Relaxed structures from a DFT study of CCHCHCHCC adsorbed on Mo(111)

They can include metastable forms and reference structures, such as a clean host or a free molecule. Learned potentials proposed many of the starting structures, and made any amorphous part.

A slab (C6H3Mo84), relaxed in rev-vdW-DF2 with the first 42 atoms held:
93
Lattice="11.7814 0 0 -5.8907 10.203 0 0 0 27.5" pbc="T T F"
Mo 9.257 0.486 6
Mo 1.683 1.943 6
Mo 5.891 3.401 6
Mo -1.683 4.859 6
Mo 2.525 6.316 6
Mo 6.732 7.774 6
Mo -0.841 9.231 6
Mo 6.732 0.972 6.909
Mo -0.841 2.429 6.909
Mo 3.366 3.887 6.909
Mo 7.574 5.344 6.909
Mo 0 6.802 6.909
Mo 4.208 8.26 6.909
Mo -3.366 9.717 6.909
Mo 0 0 7.818
Mo 4.208 1.458 7.818
Mo 8.415 2.915 7.818
Mo 0.842 4.373 7.818
Mo 5.049 5.83 7.818
Mo -2.525 7.288 7.818
Mo 1.683 8.745 7.818
Mo 9.257 0.486 8.727
Mo 1.683 1.943 8.727
Mo 5.891 3.401 8.727
Mo -1.683 4.859 8.727
Mo 2.525 6.316 8.727
Mo 6.732 7.774 8.727
Mo -0.841 9.231 8.727
Mo 6.732 0.972 9.636
Mo -0.841 2.429 9.636
Mo 3.366 3.887 9.636
Mo 7.574 5.344 9.636
Mo 0 6.802 9.636
Mo 4.208 8.26 9.636
Mo -3.366 9.717 9.636
Mo 0 0 10.545
Mo 4.208 1.458 10.545
Mo 8.415 2.915 10.545
Mo 0.842 4.373 10.545
Mo 5.049 5.83 10.545
Mo -2.525 7.288 10.545
Mo 1.683 8.745 10.545
Mo 9.256 0.486 11.461
Mo 1.676 1.944 11.462
Mo 5.89 3.41 11.466
Mo -1.686 4.85 11.466
Mo 2.528 6.327 11.47
Mo 6.731 7.76 11.46
Mo -0.846 9.239 11.459
Mo 6.73 0.97 12.387
Mo -0.837 2.425 12.399
Mo 3.367 3.885 12.393
Mo 7.576 5.349 12.41
Mo 0.005 6.791 12.391
Mo 4.218 8.269 12.388
Mo -3.373 9.703 12.392
Mo 4.182 1.464 13.282
Mo 8.406 2.899 13.301
Mo 0.837 4.364 13.289
Mo 5.04 5.857 13.315
Mo -2.511 7.277 13.291
Mo 1.659 8.763 13.294
Mo 5.893 10.167 13.269
Mo 9.331 0.528 14.249
Mo -0.852 9.221 14.234
Mo 1.665 1.908 14.273
Mo 5.897 3.445 14.266
Mo -1.686 4.847 14.281
Mo 2.512 6.295 14.278
Mo 6.765 7.794 14.33
Mo 6.593 0.995 15.033
Mo -0.779 2.47 15.041
Mo 3.369 3.882 15.014
Mo 7.614 5.325 15.039
Mo 0 6.786 15.018
Mo -3.299 9.732 15.035
Mo 4.066 8.261 15.071
Mo -2.471 7.266 15.748
Mo 4.151 1.491 15.778
Mo 8.424 2.831 15.775
Mo 0.847 4.371 15.759
Mo 5.079 5.84 15.774
Mo 1.651 8.807 15.797
Mo -5.801 10.171 15.896
C 8.325 0.648 16.208
C 5.754 7.928 16.246
C 3.494 9.927 16.561
C 6.198 8.482 17.492
C 10.282 0.062 17.648
H -4.661 8.12 17.963
C 5.523 9.556 18.131
H 10.017 0.96 18.217
H 6.012 9.986 19.009

A slab (C6H3Mo84), relaxed in rev-vdW-DF2 with the first 42 atoms held:
93
Lattice="11.7814 0 0 -5.8907 10.203 0 0 0 27.5" pbc="T T F"
Mo 9.257 0.486 6
Mo 1.683 1.943 6
Mo 5.891 3.401 6
Mo -1.683 4.859 6
Mo 2.525 6.316 6
Mo 6.732 7.774 6
Mo -0.841 9.231 6
Mo 6.732 0.972 6.909
Mo -0.841 2.429 6.909
Mo 3.366 3.887 6.909
Mo 7.574 5.344 6.909
Mo 0 6.802 6.909
Mo 4.208 8.26 6.909
Mo -3.366 9.717 6.909
Mo 0 0 7.818
Mo 4.208 1.458 7.818
Mo 8.415 2.915 7.818
Mo 0.842 4.373 7.818
Mo 5.049 5.83 7.818
Mo -2.525 7.288 7.818
Mo 1.683 8.745 7.818
Mo 9.257 0.486 8.727
Mo 1.683 1.943 8.727
Mo 5.891 3.401 8.727
Mo -1.683 4.859 8.727
Mo 2.525 6.316 8.727
Mo 6.732 7.774 8.727
Mo -0.841 9.231 8.727
Mo 6.732 0.972 9.636
Mo -0.841 2.429 9.636
Mo 3.366 3.887 9.636
Mo 7.574 5.344 9.636
Mo 0 6.802 9.636
Mo 4.208 8.26 9.636
Mo -3.366 9.717 9.636
Mo 0 0 10.545
Mo 4.208 1.458 10.545
Mo 8.415 2.915 10.545
Mo 0.842 4.373 10.545
Mo 5.049 5.83 10.545
Mo -2.525 7.288 10.545
Mo 1.683 8.745 10.545
Mo 9.257 0.484 11.464
Mo 1.689 1.946 11.455
Mo 5.884 3.406 11.459
Mo -1.674 4.856 11.465
Mo 2.527 6.308 11.474
Mo 6.735 7.774 11.463
Mo -0.849 9.226 11.462
Mo 6.73 0.967 12.382
Mo -0.844 2.418 12.388
Mo 3.365 3.874 12.398
Mo 7.582 5.357 12.381
Mo 0.01 6.794 12.397
Mo 4.204 8.254 12.399
Mo -3.371 9.719 12.369
Mo 4.202 1.439 13.312
Mo 8.395 2.918 13.282
Mo 0.846 4.34 13.331
Mo 5.053 5.855 13.314
Mo -2.513 7.298 13.304
Mo 1.67 8.731 13.292
Mo -5.881 10.2 13.255
Mo 5.876 3.411 14.24
Mo -1.663 4.876 14.246
Mo 9.259 0.471 14.253
Mo 1.667 1.897 14.257
Mo 2.526 6.283 14.276
Mo 6.749 7.809 14.26
Mo -0.84 9.223 14.257
Mo 6.717 0.985 15.008
Mo 3.424 3.875 15.038
Mo 7.616 5.319 14.998
Mo 0.009 6.774 15.046
Mo -0.993 2.487 15.066
Mo 4.073 8.255 15.076
Mo -3.22 9.696 15.157
Mo 11.735 0.037 15.798
Mo 4.263 1.512 15.816
Mo 8.335 2.941 15.777
Mo 0.88 4.254 15.786
Mo 5.133 5.901 15.798
Mo -2.48 7.21 15.793
Mo 1.615 8.744 15.766
C 0.788 2.031 16.248
C 5.851 7.943 16.32
C -4.8 8.682 16.651
C 2.52 0.347 17.24
C 1.218 1.133 17.295
C -3.576 9.058 17.288
H 3.353 0.687 17.905
H -2.981 8.408 17.959
H 0.728 1.204 18.283

A slab (C6H3Mo84), relaxed in rev-vdW-DF2 with the first 42 atoms held:
93
Lattice="11.7814 0 0 -5.8907 10.203 0 0 0 27.5" pbc="T T F"
Mo 9.257 0.486 6
Mo 1.683 1.943 6
Mo 5.891 3.401 6
Mo -1.683 4.859 6
Mo 2.525 6.316 6
Mo 6.732 7.774 6
Mo -0.841 9.231 6
Mo 6.732 0.972 6.909
Mo -0.841 2.429 6.909
Mo 3.366 3.887 6.909
Mo 7.574 5.344 6.909
Mo 0 6.802 6.909
Mo 4.208 8.26 6.909
Mo -3.366 9.717 6.909
Mo 0 0 7.818
Mo 4.208 1.458 7.818
Mo 8.415 2.915 7.818
Mo 0.842 4.373 7.818
Mo 5.049 5.83 7.818
Mo -2.525 7.288 7.818
Mo 1.683 8.745 7.818
Mo 9.257 0.486 8.727
Mo 1.683 1.943 8.727
Mo 5.891 3.401 8.727
Mo -1.683 4.859 8.727
Mo 2.525 6.316 8.727
Mo 6.732 7.774 8.727
Mo -0.841 9.231 8.727
Mo 6.732 0.972 9.636
Mo -0.841 2.429 9.636
Mo 3.366 3.887 9.636
Mo 7.574 5.344 9.636
Mo 0 6.802 9.636
Mo 4.208 8.26 9.636
Mo -3.366 9.717 9.636
Mo 0 0 10.545
Mo 4.208 1.458 10.545
Mo 8.415 2.915 10.545
Mo 0.842 4.373 10.545
Mo 5.049 5.83 10.545
Mo -2.525 7.288 10.545
Mo 1.683 8.745 10.545
Mo 9.248 0.491 11.473
Mo 1.679 1.953 11.466
Mo 5.892 3.393 11.451
Mo -1.687 4.86 11.47
Mo 2.524 6.317 11.454
Mo 6.733 7.775 11.464
Mo -0.832 9.231 11.463
Mo 3.377 3.878 12.346
Mo 6.73 0.978 12.403
Mo -0.855 2.426 12.411
Mo 7.574 5.343 12.391
Mo 0.006 6.782 12.393
Mo 4.204 8.263 12.392
Mo -3.363 9.716 12.384
Mo 11.768 0.01 13.293
Mo 4.192 1.455 13.3
Mo 8.393 2.926 13.327
Mo 0.846 4.374 13.304
Mo 5.045 5.814 13.255
Mo -2.521 7.305 13.288
Mo 1.679 8.721 13.306
Mo 1.656 1.94 14.245
Mo 2.585 6.3 14.228
Mo -0.819 9.239 14.249
Mo 9.239 0.504 14.298
Mo 5.865 3.433 14.262
Mo -1.678 4.829 14.272
Mo 6.709 7.765 14.259
Mo 6.711 0.942 15.035
Mo 4.227 8.341 15.015
Mo -3.354 9.727 15.008
Mo -0.858 2.418 15.065
Mo 3.317 3.744 15.106
Mo 7.677 5.445 15.063
Mo -0.092 6.792 15.07
Mo 0.007 0.019 15.763
Mo 4.219 1.388 15.806
Mo 8.292 2.938 15.789
Mo 0.83 4.437 15.796
Mo 5.04 5.831 15.788
Mo -2.522 7.351 15.79
Mo 1.727 8.629 15.8
C 6.387 4.154 16.251
C 1.752 6.492 16.272
C 2.907 5.651 16.556
C 4.079 3.504 17.223
C 2.865 4.364 17.247
C 5.4 4.236 17.299
H 3.957 2.6 17.874
H 2.019 4.082 17.91
H 5.696 4.628 18.287

A slab (C6H3Mo84), relaxed in rev-vdW-DF2 with the first 42 atoms held:
93
Lattice="11.7814 0 0 -5.8907 10.203 0 0 0 27.5" pbc="T T F"
Mo 9.257 0.486 6
Mo 1.683 1.943 6
Mo 5.891 3.401 6
Mo -1.683 4.859 6
Mo 2.525 6.316 6
Mo 6.732 7.774 6
Mo -0.841 9.231 6
Mo 6.732 0.972 6.909
Mo -0.841 2.429 6.909
Mo 3.366 3.887 6.909
Mo 7.574 5.344 6.909
Mo 0 6.802 6.909
Mo 4.208 8.26 6.909
Mo -3.366 9.717 6.909
Mo 0 0 7.818
Mo 4.208 1.458 7.818
Mo 8.415 2.915 7.818
Mo 0.842 4.373 7.818
Mo 5.049 5.83 7.818
Mo -2.525 7.288 7.818
Mo 1.683 8.745 7.818
Mo 9.257 0.486 8.727
Mo 1.683 1.943 8.727
Mo 5.891 3.401 8.727
Mo -1.683 4.859 8.727
Mo 2.525 6.316 8.727
Mo 6.732 7.774 8.727
Mo -0.841 9.231 8.727
Mo 6.732 0.972 9.636
Mo -0.841 2.429 9.636
Mo 3.366 3.887 9.636
Mo 7.574 5.344 9.636
Mo 0 6.802 9.636
Mo 4.208 8.26 9.636
Mo -3.366 9.717 9.636
Mo 0 0 10.545
Mo 4.208 1.458 10.545
Mo 8.415 2.915 10.545
Mo 0.842 4.373 10.545
Mo 5.049 5.83 10.545
Mo -2.525 7.288 10.545
Mo 1.683 8.745 10.545
Mo 1.674 1.947 11.449
Mo 9.25 0.482 11.472
Mo 5.893 3.405 11.453
Mo -1.692 4.865 11.469
Mo 2.531 6.317 11.464
Mo 6.737 7.765 11.469
Mo -0.834 9.233 11.464
Mo 6.735 0.971 12.376
Mo -0.864 2.429 12.386
Mo 3.367 3.886 12.375
Mo 7.575 5.332 12.405
Mo 0.002 6.805 12.395
Mo 4.214 8.245 12.399
Mo -3.373 9.715 12.377
Mo 4.216 1.468 13.284
Mo 8.396 2.913 13.296
Mo 0.822 4.378 13.281
Mo 5.072 5.815 13.324
Mo -2.505 7.303 13.314
Mo 1.68 8.747 13.295
Mo 5.876 10.195 13.29
Mo 1.622 1.956 14.193
Mo -0.853 9.262 14.232
Mo 9.244 0.45 14.264
Mo 5.887 3.374 14.278
Mo -1.718 4.846 14.262
Mo 2.533 6.307 14.257
Mo 6.718 7.769 14.274
Mo -0.875 2.413 15.012
Mo 3.286 3.871 15.007
Mo 4.244 8.241 15.04
Mo -3.426 9.764 14.998
Mo 6.727 0.975 15.115
Mo 7.633 5.426 15.08
Mo 0.032 6.728 15.07
Mo -0.006 0.037 15.762
Mo 3.975 1.521 15.757
Mo 8.301 2.925 15.848
Mo 0.818 4.34 15.768
Mo 5.089 5.718 15.791
Mo -2.413 7.435 15.82
Mo 1.724 8.646 15.808
C 6.409 4.004 16.319
C -0.566 8.466 16.346
C 0.097 9.666 16.682
C 5.753 0.814 17.123
C 6.89 1.734 17.424
C 6.794 3.203 17.457
H 4.766 1.062 17.635
H 7.622 1.312 18.128
H 7.163 3.714 18.358

A slab (C6H3Mo84), relaxed in rev-vdW-DF2 with the first 42 atoms held:
93
Lattice="11.7814 0 0 -5.8907 10.203 0 0 0 27.5" pbc="T T F"
Mo 9.257 0.486 6
Mo 1.683 1.943 6
Mo 5.891 3.401 6
Mo -1.683 4.859 6
Mo 2.525 6.316 6
Mo 6.732 7.774 6
Mo -0.841 9.231 6
Mo 6.732 0.972 6.909
Mo -0.841 2.429 6.909
Mo 3.366 3.887 6.909
Mo 7.574 5.344 6.909
Mo 0 6.802 6.909
Mo 4.208 8.26 6.909
Mo -3.366 9.717 6.909
Mo 0 0 7.818
Mo 4.208 1.458 7.818
Mo 8.415 2.915 7.818
Mo 0.842 4.373 7.818
Mo 5.049 5.83 7.818
Mo -2.525 7.288 7.818
Mo 1.683 8.745 7.818
Mo 9.257 0.486 8.727
Mo 1.683 1.943 8.727
Mo 5.891 3.401 8.727
Mo -1.683 4.859 8.727
Mo 2.525 6.316 8.727
Mo 6.732 7.774 8.727
Mo -0.841 9.231 8.727
Mo 6.732 0.972 9.636
Mo -0.841 2.429 9.636
Mo 3.366 3.887 9.636
Mo 7.574 5.344 9.636
Mo 0 6.802 9.636
Mo 4.208 8.26 9.636
Mo -3.366 9.717 9.636
Mo 0 0 10.545
Mo 4.208 1.458 10.545
Mo 8.415 2.915 10.545
Mo 0.842 4.373 10.545
Mo 5.049 5.83 10.545
Mo -2.525 7.288 10.545
Mo 1.683 8.745 10.545
Mo 9.254 0.488 11.454
Mo 1.694 1.95 11.457
Mo 5.9 3.402 11.469
Mo -1.69 4.862 11.475
Mo 2.524 6.323 11.47
Mo 6.733 7.766 11.462
Mo -0.845 9.229 11.472
Mo 6.734 0.958 12.398
Mo -0.84 2.444 12.386
Mo 3.37 3.883 12.389
Mo 7.573 5.343 12.407
Mo -0.008 6.801 12.413
Mo 4.207 8.26 12.373
Mo -3.357 9.717 12.383
Mo 0.004 0 13.223
Mo 4.212 1.457 13.294
Mo 8.412 2.896 13.313
Mo 0.835 4.377 13.296
Mo 5.056 5.82 13.284
Mo -2.55 7.274 13.319
Mo 1.672 8.751 13.295
Mo 9.311 0.495 14.209
Mo 6.724 7.826 14.228
Mo 1.672 1.943 14.255
Mo 5.898 3.406 14.263
Mo -1.687 4.891 14.295
Mo 2.497 6.303 14.255
Mo -0.848 9.191 14.285
Mo -0.794 2.492 15.018
Mo 3.363 3.891 15.011
Mo 4.15 8.224 15.03
Mo -3.322 9.765 15.022
Mo 6.652 0.962 15.08
Mo 7.578 5.275 15.099
Mo 0.002 6.797 15.056
Mo 0.049 0.077 15.772
Mo 4.189 1.484 15.773
Mo 8.48 2.771 15.804
Mo 0.86 4.387 15.77
Mo 5.088 5.822 15.769
Mo -2.684 7.328 15.813
Mo 1.726 8.794 15.798
C 8.463 0.585 16.271
C 6.964 7.008 16.327
C 3.653 9.848 16.557
C 5.899 7.918 16.722
H 4.758 7.439 16.846
C 4.643 9.908 17.621
C 5.799 9.04 17.654
H 10.442 0.471 18.398
H -5.224 9.178 18.428
